Relaxed structures from a DFT study of Y on Zr's site next to interstitial H in HfZrO4 (Pc); polar orthorhombic phase, Hf and Zr in alternate (001) planes

They can include metastable forms, forms that only their symmetry keeps from distorting, and reference structures, such as a clean host or a free molecule. Many lattices were held, and may come from another functional. Learned potentials proposed many of the starting structures, and made any amorphous part.

A supercell with the defect (1 H, 24 Hf, 96 O, 1 Y and 23 Zr atoms, charge -2), relaxed in r2SCAN:
145
Lattice="-5.2731 -10.1022 5.0861 -5.25 5.0511 -10.1482 5.2808 -5.0511 -10.1641" pbc="T T T"
Zr -0.155 -1.181 -17.77
O -1.389 -4.85 -16.482
O -1.395 0.199 -16.482
O -0.694 -2.175 -15.92
Hf 0.202 -3.877 -15.255
Hf -2.437 -6.219 -15.238
Hf -2.462 -1.142 -15.221
O -3.823 -5.248 -13.964
O -1.188 -4.852 -13.974
O -1.167 0.187 -13.975
O -3.789 -0.157 -13.944
O -4.556 -7.946 -13.373
O -1.945 -7.2 -13.404
O -4.555 -2.903 -13.42
O 0.715 -2.908 -13.431
O -1.929 -2.155 -13.404
Zr -2.765 -8.923 -12.681
Zr -5.412 -6.239 -12.688
Zr -0.145 -6.225 -12.71
Zr -2.771 -3.872 -12.698
Zr 2.492 -3.908 -12.711
Zr -0.118 -1.189 -12.711
Zr -2.736 1.19 -12.681
O -4.022 -10.292 -11.408
O -1.387 -9.917 -11.403
O -4.02 -5.255 -11.413
O 1.212 -5.199 -11.415
O -1.402 -4.855 -11.406
O 3.976 -4.688 -11.379
O -3.973 -0.209 -11.41
O -1.342 0.192 -11.429
O -0.697 -7.249 -10.876
O -3.349 -2.861 -10.889
O 1.936 -2.851 -10.888
O -0.698 -2.189 -10.892
O -3.327 -7.919 -10.841
O -5.972 -7.246 -10.846
O -5.985 -2.232 -10.847
O -3.284 2.143 -10.781
Hf -5.068 -8.931 -10.151
Hf -2.425 -6.229 -10.151
Hf 2.84 -6.201 -10.218
Hf -5.07 -3.895 -10.155
Hf 0.19 -3.87 -10.155
Hf -2.435 -1.167 -10.195
Hf -2.427 -11.287 -10.148
Hf 0.192 -8.938 -10.113
Hf -5.046 1.131 -10.134
O -3.818 -10.295 -8.89
O -1.203 -9.935 -8.871
O -3.817 -5.24 -8.894
O 1.432 -5.249 -8.895
O -6.462 -4.861 -8.884
O -1.184 -4.861 -8.879
O 4.061 -4.854 -8.888
O -3.828 -0.2 -8.899
O -6.462 0.183 -8.853
O -1.216 0.221 -8.931
O -4.573 -2.89 -8.359
O 0.735 -2.858 -8.403
O -1.936 -2.166 -8.431
O -1.934 -12.282 -8.314
O -4.565 -7.942 -8.326
O -7.177 -7.203 -8.323
O -1.937 -7.214 -8.343
O 3.326 -7.194 -8.306
O -7.214 -2.177 -8.316
O -4.574 2.157 -8.3
O 0.642 -7.975 -8.232
Zr -0.137 -1.153 -7.709
Zr -0.14 -11.297 -7.593
Zr -2.769 -8.916 -7.611
Zr 2.479 -8.898 -7.625
Zr -5.398 -6.223 -7.609
Zr -0.143 -6.217 -7.565
Zr -8.061 -3.9 -7.612
Zr -2.762 -3.852 -7.621
Zr 2.449 -3.88 -7.598
Zr -5.419 -1.204 -7.599
Zr -2.784 1.208 -7.638
O -4.037 -0.163 -6.369
O -1.381 0.213 -6.371
O -4.017 -10.292 -6.342
O 1.246 -10.29 -6.326
O -1.398 -9.911 -6.33
O -9.274 -5.275 -6.329
O -4.031 -5.225 -6.348
O 1.194 -5.198 -6.308
O -6.654 -4.855 -6.329
O -1.446 -4.859 -6.308
O -0.724 -2.22 -6.081
O -3.396 -2.815 -5.874
O -3.345 -7.905 -5.788
O 1.921 -7.9 -5.769
O -0.731 -7.257 -5.776
O -5.969 -7.225 -5.778
O -8.606 -2.866 -5.777
O -5.994 -2.183 -5.779
O -3.336 2.187 -5.778
O -0.666 -12.232 -5.714
O 1.882 -2.849 -5.735
Hf -2.408 -1.172 -5.174
Hf 0.21 -13.98 -5.068
Hf -2.439 -11.288 -5.074
Hf -5.067 -8.914 -5.09
Hf 0.181 -8.933 -5.087
Hf -7.717 -6.218 -5.069
Hf -5.069 -3.881 -5.072
Hf -2.455 -6.214 -5.04
Hf 0.066 -3.724 -4.944
O -3.824 -10.267 -3.839
O -1.201 -9.912 -3.808
O -3.887 -5.267 -3.836
O -9.105 -5.239 -3.799
O -1.125 -5.013 -3.818
O -6.483 -4.832 -3.802
O -1.524 -2.453 -3.824
O -3.82 -0.226 -3.848
O -1.255 0.163 -3.825
O -4.578 -2.812 -3.314
O -1.956 -12.263 -3.226
O -4.59 -7.947 -3.24
O -7.206 -7.18 -3.226
O -1.956 -7.242 -3.226
O 0.764 -2.873 -3.13
Zr -2.787 -8.924 -2.522
Zr -0.125 -6.257 -2.516
Zr -5.391 -6.206 -2.53
Y -2.721 -3.755 -2.472
Zr -0.3 -1.206 -2.48
H -2.299 -1.459 -2.032
O -4.047 -10.297 -1.274
O -1.406 -9.928 -1.254
O -4.045 -5.271 -1.203
O -1.306 -4.904 -1.193
O -3.354 -7.93 -0.675
O -5.98 -7.244 -0.676
O -0.66 -2.182 -0.626
O -3.368 -2.9 -0.441
Hf -2.468 -11.277 0.008
Hf -5.085 -8.939 0.007
Hf -2.452 -6.218 0.011
O -3.865 -10.297 1.25
O -3.85 -5.265 1.305
O -4.604 -7.962 1.845

A supercell with the defect (1 H, 16 Hf, 64 O, 1 Y and 15 Zr atoms, charge -2), relaxed in r2SCAN:
97
Lattice="10.5309 0 -0.0159 -0.0154 5.0511 10.1562 5.2654 -10.1022 -0.008" pbc="T T T"
Hf 5.479 -8.916 -0.009
Hf 10.698 -8.944 -0.006
Hf 5.449 -3.879 0.001
Hf 10.739 -3.922 0.001
Hf 2.806 -1.169 -0.001
O 11.945 -5.257 1.239
O 4.018 -4.831 1.237
O 6.69 -0.202 1.231
O 6.701 -5.229 1.252
O 9.322 -4.866 1.277
O 1.424 -0.187 1.284
O 4.045 0.19 1.266
O 9.335 0.196 1.268
O 13.83 -7.214 1.733
O 11.203 -7.951 1.79
O 5.981 -7.914 1.78
O 8.567 -7.22 1.82
O 11.2 -2.889 1.836
O 3.301 -2.14 1.839
O 8.572 -2.14 1.836
O 5.889 -2.926 1.906
Zr 5.113 -6.203 2.447
Zr 10.357 -6.259 2.531
Zr 7.74 -3.84 2.526
Zr 12.983 -3.85 2.498
Zr 5.098 -1.182 2.549
Zr 7.749 1.176 2.506
Zr 10.357 -1.163 2.564
Zr 2.43 1.187 2.586
O 6.479 -5.242 3.798
O 11.742 -5.22 3.768
O 9.109 -4.864 3.809
O 3.864 -4.831 3.788
O 6.473 -0.18 3.789
O 3.831 0.189 3.826
O 9.062 0.193 3.842
O 1.164 -0.147 3.859
O 15.07 -7.26 4.071
O 12.387 -7.875 4.264
O 9.768 -7.253 4.343
O 7.167 -2.876 4.393
O 12.436 -2.849 4.354
O 4.537 -2.168 4.406
O 9.79 -2.217 4.353
O 1.864 2.199 4.436
Hf 13.376 -6.232 4.957
Hf 10.703 -3.89 5.043
Hf 8.045 -6.212 5.066
Hf 5.432 -3.88 5.067
Hf 8.065 -1.18 5.107
Hf 2.773 -1.149 5.097
Hf 5.447 1.168 5.067
Hf 10.579 1.316 5.197
O 6.644 -5.25 6.317
O 11.966 -5.284 6.283
O 9.311 -4.859 6.317
O 14.526 -4.885 6.311
O 6.639 -0.225 6.297
O 9.395 0.023 6.326
O 4.049 0.209 6.337
O 8.99 2.593 6.317
O 11.971 -0.167 6.353
O 5.939 2.231 6.826
O 5.915 -2.917 6.908
O 11.222 -2.923 6.859
O 3.303 -2.158 6.919
O 8.568 -2.211 6.916
O 3.311 2.913 6.903
O 0.74 2.167 7.032
Zr 10.363 -6.221 7.585
Zr 7.707 -3.907 7.602
Zr 13.002 -3.9 7.586
Zr 5.132 -1.163 7.606
Zr 10.402 -1.221 7.628
Zr 2.497 1.188 7.626
Zr 15.482 -6.259 7.651
Y 7.803 1.288 7.658
H 8.23 3.598 8.099
O 6.494 -5.287 8.893
O 11.722 -5.2 8.871
O 9.106 -4.861 8.884
O 14.475 -4.69 8.923
O 6.495 -0.217 8.915
O 11.797 -0.209 8.881
O 9.217 0.148 8.943
O 3.89 0.201 8.878
O 7.185 -2.874 9.426
O 12.422 -2.857 9.409
O 4.543 2.873 9.441
O 9.798 -2.215 9.455
O 4.578 -2.134 9.482
O 1.952 2.14 9.531
O 9.857 2.861 9.507
O 7.148 2.164 9.672
Hf 8.071 -1.167 10.137
Hf 13.341 -1.18 10.101
Hf 8.086 3.899 10.08

A supercell with the defect (1 H, 16 Hf, 64 O, 1 Y and 15 Zr atoms, charge -2), relaxed in HSE06:
97
Lattice="10.5309 0 -0.0159 -0.0154 5.0511 10.1562 5.2654 -10.1022 -0.008" pbc="T T T"
Hf 5.474 -8.912 -0.002
Hf 10.7 -8.94 0.002
Hf 8.086 -6.225 -0.009
Hf 5.449 -3.875 0.01
Hf 10.738 -3.922 0.012
Hf 2.803 -1.173 0.005
O 11.96 -5.242 1.246
O 4.033 -4.846 1.249
O 6.705 -0.188 1.233
O 6.712 -5.22 1.262
O 9.334 -4.881 1.286
O 1.437 -0.174 1.289
O 4.06 0.176 1.27
O 9.348 0.182 1.278
O 13.844 -7.233 1.722
O 5.991 -7.899 1.771
O 11.216 -7.933 1.776
O 8.579 -7.238 1.809
O 11.213 -2.874 1.824
O 3.311 -2.158 1.823
O 8.584 -2.16 1.819
O 5.902 -2.909 1.894
Zr 10.354 -6.263 2.542
Zr 5.113 -6.208 2.463
Zr 7.736 -3.836 2.536
Zr 12.982 -3.848 2.511
Zr 7.747 1.175 2.512
Zr 5.092 -1.185 2.558
Zr 10.353 -1.168 2.574
Zr 2.425 1.188 2.593
O 6.462 -5.228 3.803
O 11.726 -5.209 3.771
O 9.092 -4.876 3.813
O 3.846 -4.846 3.797
O 6.451 -0.164 3.786
O 3.81 0.175 3.828
O 9.042 0.174 3.839
O 1.148 -0.135 3.86
O 15.06 -7.271 4.072
O 12.383 -7.867 4.253
O 9.762 -7.263 4.328
O 12.427 -2.837 4.339
O 9.782 -2.228 4.34
O 7.123 -7.889 4.407
O 7.157 -2.862 4.377
O 4.527 -2.179 4.388
Hf 13.372 -6.24 4.974
Hf 8.045 -6.216 5.076
Hf 5.432 -3.872 5.079
Hf 10.702 -3.886 5.053
Hf 2.772 -1.155 5.109
Hf 8.065 -1.185 5.118
Hf 5.446 1.174 5.077
Hf 10.583 1.32 5.205
O 11.976 -5.266 6.289
O 6.666 -5.228 6.319
O 9.325 -4.869 6.326
O 14.538 -4.892 6.323
O 6.647 -0.215 6.301
O 9.408 0.016 6.328
O 4.06 0.201 6.345
O 8.99 2.591 6.328
O 11.984 -0.155 6.362
O 11.236 -2.905 6.848
O 5.955 2.25 6.812
O 5.93 -2.897 6.897
O 3.316 -2.173 6.906
O 8.582 -2.224 6.903
O 3.326 2.898 6.889
O 0.756 2.189 7.008
Zr 10.36 -6.225 7.594
Zr 7.708 -3.9 7.613
Zr 13.003 -3.901 7.595
Zr 5.129 -1.162 7.616
Zr 10.402 -1.223 7.636
Zr 2.494 1.195 7.638
Zr 15.479 -6.259 7.66
Y 7.8 1.286 7.667
H 8.226 3.612 8.094
O 6.481 -5.275 8.894
O 11.712 -5.19 8.87
O 9.093 -4.875 8.886
O 14.469 -4.696 8.934
O 6.482 -0.209 8.921
O 11.785 -0.199 8.885
O 9.207 0.134 8.948
O 3.877 0.192 8.883
O 7.177 -2.866 9.414
O 12.417 -2.846 9.393
O 9.79 -2.228 9.438
O 4.533 2.861 9.424
O 4.571 -2.141 9.466
O 1.939 2.152 9.512
O 9.844 2.842 9.483
O 7.133 2.175 9.654
Hf 13.343 -1.186 10.111
Hf 8.086 3.892 10.084

A supercell with the defect (1 H, 16 Hf, 64 O, 1 Y and 15 Zr atoms, charge -2), relaxed in PBEsol:
97
Lattice="10.5309 0 -0.0159 -0.0154 5.0511 10.1562 5.2654 -10.1022 -0.008" pbc="T T T"
Hf 5.484 -8.915 -0.008
Hf 10.698 -8.943 -0.005
Hf 5.45 -3.879 -0.001
Hf 10.739 -3.922 -0.002
Hf 2.807 -1.17 -0.001
O 11.944 -5.255 1.245
O 4.017 -4.831 1.244
O 6.69 -0.201 1.24
O 6.702 -5.227 1.26
O 9.321 -4.867 1.284
O 1.424 -0.185 1.293
O 4.045 0.189 1.275
O 9.335 0.195 1.275
O 13.836 -7.218 1.735
O 5.985 -7.909 1.781
O 11.209 -7.947 1.789
O 8.571 -7.226 1.817
O 11.204 -2.882 1.828
O 3.306 -2.145 1.836
O 8.578 -2.147 1.825
O 5.896 -2.921 1.899
Zr 5.11 -6.199 2.447
Zr 10.353 -6.258 2.53
Zr 12.978 -3.852 2.497
Zr 7.738 -3.84 2.526
Zr 5.096 -1.181 2.548
Zr 7.746 1.174 2.506
Zr 10.355 -1.162 2.564
Zr 2.427 1.186 2.588
O 6.476 -5.242 3.801
O 11.74 -5.222 3.772
O 9.107 -4.864 3.813
O 3.862 -4.83 3.79
O 6.472 -0.182 3.793
O 3.829 0.188 3.831
O 9.061 0.193 3.843
O 1.162 -0.148 3.865
O 15.072 -7.254 4.077
O 12.391 -7.88 4.263
O 9.77 -7.251 4.337
O 12.435 -2.851 4.347
O 9.79 -2.216 4.346
O 7.168 -2.877 4.385
O 4.537 -2.167 4.399
O 1.867 2.196 4.428
Hf 13.377 -6.232 4.958
Hf 10.703 -3.891 5.043
Hf 8.047 -6.213 5.066
Hf 5.434 -3.879 5.067
Hf 2.774 -1.152 5.098
Hf 8.065 -1.18 5.107
Hf 5.448 1.167 5.067
Hf 10.582 1.318 5.2
O 11.963 -5.283 6.289
O 6.645 -5.248 6.324
O 9.311 -4.86 6.326
O 14.524 -4.884 6.315
O 6.639 -0.223 6.307
O 9.392 0.025 6.332
O 4.048 0.207 6.345
O 8.991 2.591 6.326
O 11.969 -0.168 6.361
O 5.944 2.235 6.822
O 5.921 -2.912 6.904
O 11.227 -2.92 6.856
O 3.308 -2.165 6.917
O 8.576 -2.217 6.911
O 3.317 2.907 6.899
O 0.748 2.174 7.024
Zr 15.478 -6.256 7.649
Zr 10.361 -6.223 7.586
Zr 7.705 -3.91 7.602
Zr 13 -3.909 7.587
Zr 5.127 -1.163 7.605
Zr 10.4 -1.223 7.626
Zr 2.494 1.186 7.626
Y 7.798 1.285 7.658
H 8.22 3.62 8.08
O 6.494 -5.287 8.898
O 11.72 -5.201 8.876
O 9.105 -4.861 8.889
O 14.477 -4.689 8.929
O 6.491 -0.218 8.92
O 11.793 -0.21 8.884
O 9.212 0.146 8.944
O 3.887 0.2 8.882
O 7.187 -2.875 9.419
O 12.423 -2.861 9.406
O 9.799 -2.213 9.448
O 4.54 2.874 9.434
O 4.579 -2.133 9.478
O 1.949 2.139 9.522
O 9.848 2.856 9.486
O 7.145 2.169 9.656
Hf 8.071 -1.168 10.137
Hf 13.342 -1.182 10.1
Hf 8.087 3.903 10.079

A supercell with the defect (1 H, 16 Hf, 64 O, 1 Y and 15 Zr atoms, charge -2), relaxed in RPBE:
97
Lattice="10.5309 0 -0.0159 -0.0154 5.0511 10.1562 5.2654 -10.1022 -0.008" pbc="T T T"
Hf 10.695 -8.945 -0.015
Hf 10.739 -3.92 -0.012
O 11.927 -5.272 1.235
O 6.688 -5.24 1.246
O 4.001 -4.817 1.23
O 6.67 -0.218 1.232
O 9.306 -4.851 1.27
O 1.408 -0.201 1.281
O 4.025 0.205 1.266
O 9.319 0.209 1.26
O 11.191 -7.965 1.81
O 5.973 -7.926 1.795
O 8.555 -7.209 1.838
O 13.819 -7.203 1.754
O 5.878 -2.937 1.923
O 11.188 -2.899 1.854
O 3.289 -2.126 1.862
O 8.56 -2.124 1.862
Zr 5.11 -6.199 2.431
Zr 10.351 -6.254 2.518
Zr 12.978 -3.853 2.485
Zr 7.737 -3.842 2.513
Zr 5.096 -1.178 2.539
Zr 7.743 1.17 2.496
Zr 10.355 -1.158 2.553
Zr 2.43 1.18 2.575
O 6.491 -5.258 3.785
O 11.753 -5.237 3.758
O 3.876 -4.812 3.773
O 9.119 -4.85 3.796
O 6.491 -0.201 3.784
O 3.847 0.205 3.818
O 9.081 0.213 3.834
O 1.18 -0.166 3.851
O 15.094 -7.236 4.081
O 12.404 -7.896 4.275
O 9.786 -7.231 4.357
O 7.188 -2.901 4.409
O 12.457 -2.874 4.37
O 9.811 -2.196 4.368
O 4.557 -2.146 4.422
O 1.884 2.172 4.452
Hf 13.379 -6.227 4.941
Hf 10.703 -3.893 5.032
Hf 8.043 -6.212 5.055
Hf 5.432 -3.883 5.056
Hf 8.066 -1.178 5.096
Hf 2.774 -1.149 5.086
Hf 5.45 1.167 5.058
Hf 10.58 1.314 5.193
O 6.621 -5.271 6.315
O 11.952 -5.303 6.282
O 14.509 -4.875 6.302
O 9.293 -4.848 6.312
O 6.629 -0.232 6.298
O 11.953 -0.179 6.347
O 9.377 0.031 6.327
O 4.035 0.219 6.333
O 8.987 2.596 6.321
O 5.926 2.217 6.849
O 5.903 -2.928 6.925
O 11.209 -2.937 6.877
O 8.558 -2.203 6.935
O 3.291 -2.147 6.941
O 3.297 2.924 6.924
O 0.728 2.152 7.062
Zr 15.476 -6.256 7.643
Zr 10.359 -6.218 7.574
Zr 7.701 -3.913 7.588
Zr 12.997 -3.905 7.575
Zr 5.129 -1.16 7.593
Zr 10.397 -1.22 7.616
Zr 2.496 1.182 7.615
Y 7.799 1.292 7.649
H 8.229 3.59 8.095
O 6.504 -5.301 8.883
O 11.729 -5.216 8.864
O 9.116 -4.845 8.875
O 14.481 -4.68 8.905
O 6.504 -0.228 8.901
O 11.804 -0.224 8.87
O 3.9 0.213 8.867
O 9.221 0.165 8.927
O 7.205 -2.893 9.435
O 12.439 -2.882 9.428
O 9.819 -2.19 9.47
O 4.596 -2.116 9.498
O 1.973 2.118 9.548
O 4.564 2.895 9.458
O 9.875 2.888 9.524
O 7.176 2.141 9.687
Hf 5.469 -3.866 10.139
Hf 8.07 -1.163 10.123
Hf 13.341 -1.182 10.092
Hf 5.433 1.171 10.146
Hf 2.791 3.883 10.145
Hf 8.084 3.903 10.073
